Relaxed crystal structures

TaNiOs (P63/mmc), relaxed in r2SCAN:
{"group": "P6_3/mmc", "cell": {"a": 4.266, "c": 5.286}, "sites": [["Ta", "2c", "1/3", "2/3", 0.25], ["Ni", "2d", "1/3", "2/3", 0.75], ["Os", "2a", 0, 0, 0]]}

TaBSe (R-3m), relaxed in r2SCAN:
{"group": "R-3m", "cell": {"a": 3.257, "c": 30.523}, "sites": [["Ta", "6c", 0, 0, 0.0506], ["B", "6c", 0, 0, 0.3338], ["Se", "6c", 0, 0, 0.2247]]}

TaBSe (Cmcm), relaxed in r2SCAN:
{"group": "Cmcm", "cell": {"a": 3.238, "b": 18.181, "c": 3.118}, "sites": [["Ta", "4c", 0, 0.075, 0.25], ["B", "4c", 0, 0.4827, 0.25], ["Se", "4c", 0, 0.3369, 0.25]]}

TaNiOs (P21/m), relaxed in r2SCAN:
{"group": "P2_1/m", "cell": {"a": 4.677, "b": 4.325, "c": 4.675, "beta": 114.63}, "sites": [["Ta", "2e", 0.2396, 0.25, 0.0353], ["Ni", "2e", 0.4974, 0.25, 0.6474], ["Os", "2e", 0.8579, 0.25, 0.3353]]}
